Relaxed structures from a DFT study of Ta on W's site beside a vacancy of Se in free-standing monolayer 2H-WSe2

They can include metastable forms and reference structures, such as a clean host or a free molecule. Learned potentials proposed many of the starting structures, and made any amorphous part.

A slab (Se71TaW35, charge +1, net moment 2 μB), relaxed in HSE06:
107
Lattice="19.7233 0 0 -9.8616 17.0809 0 0 0 19" pbc="T T F"
Se 0 1.93 7.691
Se 3.276 1.925 7.903
Se 16.447 1.926 7.902
Se -1.662 4.741 7.885
Se 1.661 4.739 7.885
Se 0 7.603 7.926
Se -6.56 13.269 7.946
Se 6.561 13.269 7.946
Se -8.215 16.115 7.923
Se -4.922 16.133 7.946
Se 4.922 16.134 7.945
Se 8.216 16.116 7.923
Se 6.575 1.907 7.965
Se 9.862 1.905 7.981
Se 13.148 1.908 7.964
Se 4.938 4.747 7.956
Se 8.218 4.748 7.982
Se 11.505 4.749 7.982
Se 14.784 4.747 7.956
Se -3.291 7.592 7.951
Se 3.291 7.591 7.952
Se 6.579 7.591 7.977
Se 9.861 7.589 7.991
Se 13.144 7.591 7.977
Se -4.933 10.431 7.978
Se -1.647 10.444 7.957
Se 1.648 10.444 7.957
Se 4.933 10.431 7.977
Se 8.218 10.435 7.981
Se 11.506 10.435 7.981
Se -3.284 13.289 7.968
Se 0 13.287 7.965
Se 3.284 13.289 7.967
Se 9.862 13.287 7.982
Se -1.641 16.139 7.965
Se 1.641 16.139 7.965
Ta 0.002 0.19 9.531
W -1.529 2.812 9.484
W 1.529 2.81 9.485
W 0 5.667 9.547
W 3.279 0.033 9.572
W 6.568 0.005 9.621
W 9.862 -0.001 9.634
W 13.156 0.005 9.621
W 16.444 0.033 9.571
W 4.904 2.849 9.607
W 14.82 2.849 9.606
W 8.21 2.85 9.641
W 11.513 2.85 9.641
W -3.277 5.682 9.6
W 3.277 5.682 9.6
W 6.565 5.694 9.638
W 9.861 5.687 9.649
W 13.158 5.694 9.638
W -1.639 8.534 9.607
W 1.639 8.534 9.607
W 4.924 8.525 9.633
W 8.213 8.542 9.648
W 11.51 8.542 9.648
W 14.799 8.525 9.633
W -6.575 11.396 9.638
W -3.284 11.389 9.629
W 0 11.382 9.622
W 3.285 11.389 9.628
W 6.575 11.397 9.638
W 9.862 11.385 9.642
W -8.171 14.216 9.619
W -4.942 14.238 9.621
W -1.64 14.243 9.628
W 1.641 14.243 9.627
W 4.943 14.238 9.62
W 8.172 14.217 9.619
Se 3.151 1.918 11.215
Se 16.573 1.919 11.214
Se -1.582 4.657 11.207
Se 1.582 4.656 11.207
Se 0 7.546 11.246
Se -8.241 16.196 11.231
Se 8.242 16.197 11.23
Se 6.539 1.901 11.286
Se 9.862 1.897 11.299
Se 13.184 1.901 11.286
Se 4.901 4.732 11.281
Se 8.206 4.743 11.307
Se 11.517 4.743 11.307
Se 14.822 4.733 11.281
Se -3.262 7.566 11.279
Se 3.262 7.566 11.279
Se 6.563 7.587 11.306
Se 9.861 7.59 11.309
Se 13.16 7.587 11.306
Se -4.923 10.431 11.291
Se -1.64 10.426 11.282
Se 1.641 10.426 11.282
Se 4.923 10.431 11.291
Se 8.213 10.445 11.307
Se 11.51 10.444 11.307
Se -6.561 13.293 11.308
Se -3.289 13.295 11.285
Se 0.001 13.282 11.287
Se 3.29 13.295 11.284
Se 6.562 13.294 11.307
Se 9.862 13.311 11.273
Se -1.653 16.139 11.292
Se 1.654 16.139 11.292
Se -4.961 16.157 11.265
Se 4.961 16.158 11.264

A slab (Se71TaW35, charge +1), relaxed in rev-vdW-DF2:
107
Lattice="19.8263 0 0 -9.9132 17.1701 0 0 0 19" pbc="T T F"
Se 0 1.934 7.669
Se 3.297 1.93 7.886
Se 6.605 1.913 7.943
Se 13.221 1.913 7.943
Se 16.529 1.929 7.885
Se -1.667 4.762 7.866
Se 1.667 4.762 7.867
Se 4.963 4.777 7.935
Se 14.863 4.777 7.935
Se -3.312 7.63 7.932
Se 0 7.646 7.909
Se 3.312 7.63 7.932
Se -1.652 10.497 7.938
Se 1.653 10.496 7.938
Se -6.601 13.344 7.934
Se 6.601 13.344 7.934
Se -3.308 13.356 7.949
Se 0 13.362 7.947
Se 3.308 13.356 7.949
Se -8.27 16.204 7.905
Se -4.949 16.222 7.928
Se -1.646 16.22 7.945
Se 1.646 16.22 7.945
Se 4.949 16.222 7.928
Se 8.27 16.204 7.905
Se 9.913 1.918 7.962
Se 8.265 4.77 7.963
Se 11.562 4.77 7.962
Se 6.609 7.629 7.96
Se 9.913 7.633 7.973
Se 13.217 7.629 7.96
Se -4.961 10.493 7.961
Se 4.961 10.493 7.961
Se 8.266 10.491 7.967
Se 11.56 10.491 7.967
Se 9.913 13.367 7.96
Ta 0 0.187 9.542
W -1.532 2.819 9.48
W 1.532 2.819 9.481
W 0 5.699 9.549
W 3.286 0.025 9.574
W 6.609 0.003 9.622
W 9.913 0.003 9.635
W 13.217 0.003 9.622
W 16.54 0.025 9.574
W 4.933 2.869 9.608
W 8.247 2.861 9.641
W 11.58 2.861 9.641
W 14.894 2.869 9.608
W -3.288 5.709 9.598
W 3.288 5.709 9.599
W 6.604 5.718 9.638
W 13.222 5.718 9.638
W -4.948 8.577 9.636
W -1.653 8.576 9.609
W 1.653 8.576 9.609
W 4.948 8.577 9.636
W -3.296 11.446 9.631
W 0 11.447 9.623
W 3.296 11.445 9.631
W 6.617 11.457 9.641
W 9.913 11.463 9.648
W 13.209 11.457 9.641
W -8.227 14.301 9.624
W -4.969 14.319 9.623
W -1.656 14.314 9.629
W 1.656 14.314 9.628
W 4.969 14.319 9.623
W 8.227 14.301 9.624
W 9.913 5.723 9.651
W 8.252 8.584 9.65
W 11.574 8.584 9.65
Se 3.173 1.928 11.229
Se 16.653 1.929 11.229
Se -1.585 4.672 11.227
Se 1.585 4.671 11.227
Se 6.57 1.908 11.308
Se 9.913 1.911 11.318
Se 13.257 1.908 11.308
Se 4.924 4.762 11.301
Se 8.252 4.765 11.327
Se 11.574 4.764 11.327
Se 14.902 4.762 11.301
Se -3.282 7.602 11.299
Se 0 7.587 11.268
Se 3.281 7.602 11.3
Se 6.593 7.623 11.326
Se 9.913 7.633 11.331
Se 13.233 7.623 11.326
Se -4.95 10.493 11.313
Se -1.644 10.477 11.304
Se 1.644 10.477 11.304
Se 4.95 10.493 11.313
Se 8.261 10.498 11.329
Se 11.565 10.498 11.329
Se -6.6 13.369 11.327
Se -3.312 13.362 11.307
Se 0 13.356 11.307
Se 3.312 13.362 11.307
Se 6.6 13.369 11.327
Se 9.913 13.392 11.305
Se -4.987 16.246 11.285
Se -1.658 16.22 11.313
Se 1.658 16.22 11.313
Se 4.987 16.246 11.284
Se -8.293 16.289 11.261
Se 8.293 16.289 11.261

A slab (Se71TaW35, net moment 1 μB), relaxed in rev-vdW-DF2:
107
Lattice="19.8263 0 0 -9.9132 17.1701 0 0 0 19" pbc="T T F"
Se 0 1.934 7.671
Se 3.294 1.931 7.884
Se 6.606 1.914 7.944
Se 13.22 1.914 7.943
Se 16.532 1.931 7.883
Se -1.667 4.762 7.867
Se 1.667 4.762 7.868
Se 4.963 4.775 7.937
Se 14.863 4.776 7.935
Se -3.31 7.631 7.934
Se 0 7.645 7.91
Se 3.311 7.631 7.935
Se -1.654 10.497 7.94
Se 1.654 10.497 7.941
Se -6.604 13.345 7.936
Se 6.604 13.345 7.935
Se -3.306 13.356 7.948
Se 0 13.36 7.948
Se 3.306 13.356 7.948
Se -8.267 16.203 7.892
Se -4.95 16.22 7.925
Se -1.648 16.221 7.946
Se 1.648 16.221 7.945
Se 4.949 16.22 7.924
Se 8.267 16.203 7.891
Se 9.913 1.916 7.961
Se 8.263 4.771 7.964
Se 11.563 4.771 7.963
Se 6.61 7.63 7.961
Se 9.913 7.632 7.972
Se 13.216 7.631 7.961
Se -4.96 10.492 7.959
Se 4.96 10.491 7.959
Se 8.263 10.49 7.965
Se 11.563 10.49 7.964
Se 9.913 13.358 7.953
Ta 0 0.166 9.526
W -1.531 2.82 9.48
W 1.531 2.82 9.481
W 0 5.698 9.549
W 3.286 0.025 9.568
W 6.605 0.003 9.62
W 9.913 0.002 9.634
W 13.221 0.003 9.619
W 16.54 0.025 9.567
W 4.93 2.867 9.606
W 8.25 2.861 9.64
W 11.577 2.861 9.639
W 14.897 2.867 9.604
W -3.289 5.708 9.598
W 3.289 5.707 9.599
W 6.602 5.72 9.638
W 9.913 5.722 9.649
W 13.224 5.72 9.637
W -4.948 8.578 9.635
W -1.65 8.577 9.61
W 1.651 8.577 9.61
W 4.948 8.578 9.635
W 8.255 8.585 9.649
W 11.572 8.585 9.649
W -3.299 11.447 9.63
W 0 11.446 9.624
W 3.299 11.447 9.63
W -6.612 11.455 9.638
W 6.612 11.455 9.638
W 9.913 11.455 9.642
W -8.241 14.307 9.616
W -4.967 14.318 9.62
W -1.655 14.314 9.628
W 1.655 14.314 9.627
W 4.967 14.318 9.619
W 8.24 14.307 9.615
Se 3.17 1.925 11.227
Se 16.657 1.925 11.225
Se -1.587 4.673 11.226
Se 1.586 4.673 11.227
Se 6.569 1.908 11.304
Se 9.913 1.909 11.316
Se 13.258 1.908 11.302
Se 4.925 4.759 11.299
Se 8.251 4.765 11.324
Se 11.576 4.765 11.324
Se 14.902 4.759 11.298
Se -3.281 7.602 11.297
Se 0 7.585 11.267
Se 3.281 7.602 11.298
Se 6.595 7.625 11.323
Se 9.913 7.632 11.329
Se 13.231 7.625 11.323
Se -4.95 10.492 11.312
Se -1.647 10.479 11.302
Se 1.647 10.479 11.303
Se 4.95 10.492 11.312
Se 8.26 10.5 11.325
Se 11.567 10.5 11.325
Se -6.608 13.373 11.316
Se -3.312 13.363 11.305
Se 0 13.355 11.306
Se 3.313 13.364 11.304
Se 6.608 13.373 11.316
Se 9.913 13.387 11.299
Se -4.991 16.245 11.28
Se -1.661 16.221 11.309
Se 1.661 16.222 11.309
Se 4.991 16.246 11.279
Se -8.295 16.29 11.255
Se 8.294 16.29 11.254

A slab (Se71TaW35, charge -1), relaxed in rev-vdW-DF2:
107
Lattice="19.8263 0 0 -9.9132 17.1701 0 0 0 19" pbc="T T F"
Se -0.001 1.933 7.675
Se 3.289 1.931 7.882
Se 6.605 1.915 7.94
Se 13.222 1.915 7.94
Se 16.537 1.93 7.881
Se -1.666 4.761 7.867
Se 1.666 4.761 7.867
Se 4.961 4.774 7.935
Se 14.865 4.774 7.934
Se -3.309 7.63 7.934
Se 0 7.643 7.909
Se 3.309 7.63 7.934
Se -1.654 10.497 7.94
Se 1.654 10.497 7.94
Se -6.611 13.348 7.938
Se 6.611 13.348 7.938
Se 9.914 13.347 7.938
Se -3.305 13.355 7.944
Se 0 13.358 7.944
Se 3.305 13.355 7.943
Se -8.263 16.199 7.866
Se -4.951 16.216 7.919
Se -1.651 16.22 7.944
Se 1.65 16.22 7.944
Se 4.952 16.217 7.918
Se 8.263 16.199 7.865
Se 9.913 1.914 7.958
Se 8.262 4.771 7.962
Se 11.564 4.771 7.962
Se 6.61 7.632 7.96
Se 9.913 7.631 7.968
Se 13.216 7.632 7.96
Se -4.958 10.491 7.953
Se 4.958 10.49 7.953
Se 8.261 10.49 7.96
Se 11.566 10.49 7.96
Ta 0 0.129 9.498
W -1.53 2.823 9.481
W 1.529 2.823 9.481
W 0 5.697 9.547
W 3.282 0.022 9.56
W 6.599 0.003 9.614
W 9.913 0.001 9.629
W 13.228 0.004 9.614
W 16.544 0.021 9.559
W 4.926 2.864 9.6
W 8.25 2.859 9.635
W 11.576 2.859 9.635
W 14.9 2.864 9.6
W -3.288 5.707 9.598
W 3.288 5.707 9.598
W 6.599 5.72 9.634
W 9.913 5.722 9.646
W 13.227 5.72 9.633
W -4.947 8.58 9.632
W -1.649 8.577 9.608
W 1.649 8.577 9.608
W 4.947 8.58 9.632
W 8.258 8.585 9.645
W 11.568 8.585 9.644
W -3.303 11.447 9.626
W 0 11.446 9.621
W 3.303 11.447 9.626
W -6.606 11.452 9.633
W 6.605 11.452 9.633
W 9.913 11.452 9.634
W -8.266 14.318 9.604
W -4.964 14.317 9.614
W -1.654 14.311 9.624
W 1.654 14.311 9.623
W 4.964 14.317 9.613
W 8.266 14.318 9.603
Se 3.166 1.92 11.22
Se 16.66 1.919 11.22
Se -1.587 4.674 11.226
Se 1.588 4.674 11.226
Se -8.298 16.293 11.248
Se 8.298 16.292 11.248
Se 6.567 1.907 11.297
Se 9.913 1.907 11.311
Se 13.259 1.907 11.297
Se 4.924 4.756 11.294
Se 8.25 4.764 11.319
Se 11.577 4.764 11.318
Se 14.902 4.756 11.293
Se -3.281 7.603 11.294
Se 0 7.585 11.265
Se 3.281 7.603 11.294
Se 6.596 7.627 11.317
Se 9.913 7.632 11.325
Se 13.23 7.627 11.317
Se -4.951 10.493 11.31
Se -1.648 10.481 11.298
Se 1.649 10.481 11.298
Se 4.951 10.493 11.31
Se 8.259 10.503 11.317
Se 11.568 10.503 11.317
Se -6.62 13.38 11.299
Se -3.313 13.364 11.3
Se 0 13.355 11.302
Se 3.314 13.364 11.3
Se 6.62 13.38 11.298
Se 9.913 13.382 11.295
Se -4.997 16.244 11.273
Se -1.664 16.221 11.302
Se 1.665 16.221 11.301
Se 4.997 16.244 11.272
